Relaxed structures from a DFT study of Si(CH3)3 adsorbed on Co(0001)

They can include metastable forms and reference structures, such as a clean host or a free molecule. Learned potentials proposed many of the starting structures, and made any amorphous part.

A slab (C3Co64H9Si, net moment 103.7 μB), relaxed in rev-vdW-DF2 with the first 32 atoms held:
77
Lattice="9.913 0 0 -4.9565 8.5849 0 0 0 22.5" pbc="T T F"
Co 0 1.431 6
Co 2.478 1.431 6
Co 4.957 1.431 6
Co 7.435 1.431 6
Co -1.239 3.577 6
Co 1.239 3.577 6
Co 3.717 3.577 6
Co 6.196 3.577 6
Co -2.478 5.723 6
Co 0 5.723 6
Co 2.478 5.723 6
Co 4.957 5.723 6
Co -3.717 7.87 6
Co -1.239 7.87 6
Co 1.239 7.87 6
Co 3.717 7.87 6
Co 1.239 0.715 8.001
Co 3.717 0.715 8.001
Co 6.196 0.715 8.001
Co 8.674 0.715 8.001
Co 0 2.862 8.001
Co 2.478 2.862 8.001
Co 4.957 2.862 8.001
Co 7.435 2.862 8.001
Co -1.239 5.008 8.001
Co 1.239 5.008 8.001
Co 3.717 5.008 8.001
Co 6.196 5.008 8.001
Co -2.478 7.154 8.001
Co 0 7.154 8.001
Co 2.478 7.154 8.001
Co 4.957 7.154 8.001
Co 0.009 1.43 10.042
Co 2.488 1.425 10.034
Co 4.965 1.425 10.034
Co 7.443 1.431 10.042
Co 1.244 3.569 10.042
Co 3.726 3.573 10.037
Co 6.208 3.569 10.042
Co -2.465 5.716 10.042
Co 0.004 5.716 10.042
Co 2.486 5.718 10.04
Co 4.966 5.718 10.041
Co -3.71 7.864 10.037
Co -1.23 7.865 10.034
Co 1.249 7.864 10.037
Co 3.726 7.866 10.04
Co -1.23 3.572 10.068
Co 1.246 0.711 11.969
Co 3.724 0.711 11.976
Co 6.202 0.712 11.969
Co 8.68 0.704 11.974
Co -0.003 2.863 12.029
Co 2.485 2.857 11.969
Co 4.962 2.858 11.969
Co 7.449 2.862 12.03
Co -1.233 4.995 12.03
Co 1.252 5.008 11.974
Co 3.724 5.003 11.984
Co 6.194 5.008 11.974
Co -2.473 7.151 11.969
Co 0.006 7.151 11.969
Co 2.483 7.151 11.984
Co 4.963 7.151 11.984
Si -1.232 3.569 14.199
H 0.333 1.628 14.762
H 7.108 1.635 14.762
H 1.23 3.17 14.759
H 6.219 3.181 14.762
H -2.119 5.899 14.76
H -0.335 5.894 14.763
C 0.267 2.699 15.002
C 7.18 2.705 15.003
C -1.228 5.301 15.003
H 0.105 2.796 16.092
H 7.344 2.8 16.093
H -1.231 5.111 16.093

A slab (C3Co64H9Si, net moment 103.7 μB), relaxed in rev-vdW-DF2 with the first 32 atoms held:
77
Lattice="9.913 0 0 -4.9565 8.5849 0 0 0 22.5" pbc="T T F"
Co 0 1.431 6
Co 2.478 1.431 6
Co 4.957 1.431 6
Co 7.435 1.431 6
Co -1.239 3.577 6
Co 1.239 3.577 6
Co 3.717 3.577 6
Co 6.196 3.577 6
Co -2.478 5.723 6
Co 0 5.723 6
Co 2.478 5.723 6
Co 4.957 5.723 6
Co -3.717 7.87 6
Co -1.239 7.87 6
Co 1.239 7.87 6
Co 3.717 7.87 6
Co 1.239 0.715 8.001
Co 3.717 0.715 8.001
Co 6.196 0.715 8.001
Co 8.674 0.715 8.001
Co 0 2.862 8.001
Co 2.478 2.862 8.001
Co 4.957 2.862 8.001
Co 7.435 2.862 8.001
Co -1.239 5.008 8.001
Co 1.239 5.008 8.001
Co 3.717 5.008 8.001
Co 6.196 5.008 8.001
Co -2.478 7.154 8.001
Co 0 7.154 8.001
Co 2.478 7.154 8.001
Co 4.957 7.154 8.001
Co 0.013 1.424 10.042
Co 2.482 1.423 10.042
Co 4.964 1.425 10.04
Co 7.444 1.426 10.041
Co -1.232 3.571 10.037
Co 1.248 3.573 10.034
Co 3.727 3.571 10.037
Co 6.204 3.573 10.04
Co -2.469 5.723 10.042
Co 0.01 5.717 10.034
Co 2.486 5.717 10.034
Co 4.965 5.724 10.042
Co -1.234 7.862 10.042
Co 1.248 7.866 10.037
Co 3.73 7.862 10.042
Co -3.709 7.865 10.068
Co 1.245 0.703 12.03
Co 3.73 0.716 11.974
Co 6.202 0.711 11.984
Co 8.672 0.716 11.974
Co 0.005 2.859 11.969
Co 2.484 2.858 11.969
Co 4.962 2.859 11.984
Co 7.442 2.859 11.984
Co -1.232 5.004 11.969
Co 1.246 5.004 11.976
Co 3.723 5.004 11.969
Co 6.202 4.997 11.974
Co 0.007 7.15 11.969
Co -2.481 7.156 12.029
Co 2.484 7.151 11.969
Co 4.971 7.155 12.03
Si -3.711 7.866 14.199
H 0.315 1.59 14.767
H 2.098 1.626 14.757
H 4.669 5.904 14.768
H -2.104 5.955 14.755
H 3.746 7.43 14.756
H -1.244 7.518 14.765
C 1.22 1.013 15.003
C -2.196 7.023 15.001
C 4.716 6.977 15.003
H 1.23 0.823 16.093
H -2.366 7.108 16.092
H 4.875 7.082 16.093

A slab (C3Co64H9Si, net moment 103.7 μB), relaxed in rev-vdW-DF2 with the first 32 atoms held:
77
Lattice="9.913 0 0 -4.9565 8.5849 0 0 0 22.5" pbc="T T F"
Co 0 1.431 6
Co 2.478 1.431 6
Co 4.957 1.431 6
Co 7.435 1.431 6
Co -1.239 3.577 6
Co 1.239 3.577 6
Co 3.717 3.577 6
Co 6.196 3.577 6
Co -2.478 5.723 6
Co 0 5.723 6
Co 2.478 5.723 6
Co 4.957 5.723 6
Co -3.717 7.87 6
Co -1.239 7.87 6
Co 1.239 7.87 6
Co 3.717 7.87 6
Co 1.239 0.715 8.001
Co 3.717 0.715 8.001
Co 6.196 0.715 8.001
Co 8.674 0.715 8.001
Co 0 2.862 8.001
Co 2.478 2.862 8.001
Co 4.957 2.862 8.001
Co 7.435 2.862 8.001
Co -1.239 5.008 8.001
Co 1.239 5.008 8.001
Co 3.717 5.008 8.001
Co 6.196 5.008 8.001
Co -2.478 7.154 8.001
Co 0 7.154 8.001
Co 2.478 7.154 8.001
Co 4.957 7.154 8.001
Co 0.009 1.426 10.035
Co 2.486 1.426 10.035
Co 4.965 1.426 10.038
Co 7.443 1.425 10.038
Co -1.229 3.572 10.035
Co 1.248 3.572 10.039
Co 3.725 3.572 10.035
Co 6.204 3.578 10.041
Co 0.009 5.717 10.035
Co 2.487 5.717 10.035
Co -1.236 7.862 10.041
Co 1.248 7.865 10.038
Co 3.73 7.862 10.042
Co -2.475 5.721 10.057
Co 4.97 5.721 10.056
Co -3.709 7.859 10.056
Co 1.245 0.723 11.972
Co 3.723 0.714 11.972
Co 6.201 0.712 11.981
Co 8.679 0.714 11.972
Co 0.007 2.858 11.979
Co 2.484 2.858 11.979
Co 4.961 2.857 11.972
Co 7.443 2.857 11.971
Co -1.223 4.999 11.972
Co 1.245 5.003 11.979
Co 3.714 4.998 11.972
Co 6.201 5.012 12.027
Co -2.479 7.148 12.027
Co 0.008 7.149 11.971
Co 4.968 7.147 12.025
Co 2.482 7.15 11.972
Si -3.708 6.434 14.184
H 5.349 4.09 14.747
H -1.251 6.86 14.75
H 4.606 8.349 14.747
H 7.133 4.122 14.757
H 3.738 6.79 14.753
H -2.166 8.392 14.757
C 6.229 4.703 14.991
C -2.22 7.319 14.992
C 4.694 7.28 14.989
H 6.219 4.896 16.081
H -2.384 7.216 16.082
H 4.864 7.19 16.079

A slab (C3Co64H9Si, net moment 103.7 μB), relaxed in rev-vdW-DF2 with the first 32 atoms held:
77
Lattice="9.913 0 0 -4.9565 8.5849 0 0 0 22.5" pbc="T T F"
Co 0 1.431 6
Co 2.478 1.431 6
Co 4.957 1.431 6
Co 7.435 1.431 6
Co -1.239 3.577 6
Co 1.239 3.577 6
Co 3.717 3.577 6
Co 6.196 3.577 6
Co -2.478 5.723 6
Co 0 5.723 6
Co 2.478 5.723 6
Co 4.957 5.723 6
Co -3.717 7.87 6
Co -1.239 7.87 6
Co 1.239 7.87 6
Co 3.717 7.87 6
Co 1.239 0.715 8.001
Co 3.717 0.715 8.001
Co 6.196 0.715 8.001
Co 8.674 0.715 8.001
Co 0 2.862 8.001
Co 2.478 2.862 8.001
Co 4.957 2.862 8.001
Co 7.435 2.862 8.001
Co -1.239 5.008 8.001
Co 1.239 5.008 8.001
Co 3.717 5.008 8.001
Co 6.196 5.008 8.001
Co -2.478 7.154 8.001
Co 0 7.154 8.001
Co 2.478 7.154 8.001
Co 4.957 7.154 8.001
Co 2.482 1.423 10.041
Co 4.965 1.427 10.038
Co 7.447 1.423 10.042
Co -1.23 3.572 10.035
Co 1.247 3.573 10.035
Co 3.726 3.572 10.038
Co 6.204 3.572 10.038
Co -2.468 5.718 10.035
Co 0.009 5.718 10.039
Co 2.486 5.718 10.036
Co 4.965 5.724 10.041
Co -1.23 7.864 10.035
Co 1.248 7.864 10.035
Co 0.009 1.42 10.056
Co -3.714 7.867 10.057
Co 3.731 7.867 10.056
Co 1.238 0.709 12.027
Co 3.725 0.711 11.971
Co 6.199 0.711 11.972
Co 8.686 0.708 12.025
Co 0.006 2.869 11.972
Co 2.484 2.86 11.972
Co 4.962 2.858 11.981
Co 7.44 2.861 11.972
Co -1.232 5.005 11.979
Co 1.245 5.005 11.979
Co 3.722 5.003 11.972
Co 6.204 5.003 11.971
Co -2.463 7.145 11.972
Co 0.006 7.15 11.979
Co 2.475 7.145 11.972
Co 4.962 7.158 12.027
Si -4.944 8.58 14.183
H 7.464 0.398 14.748
H 1.593 1.925 14.747
H 5.852 6.248 14.748
H 2.475 0.374 14.754
H 8.365 1.938 14.753
H 4.068 6.257 14.757
C 1.516 0.856 14.991
C 8.429 0.866 14.989
C 4.964 6.849 14.991
H 1.346 0.765 16.081
H 8.593 0.766 16.079
H 4.97 7.043 16.081
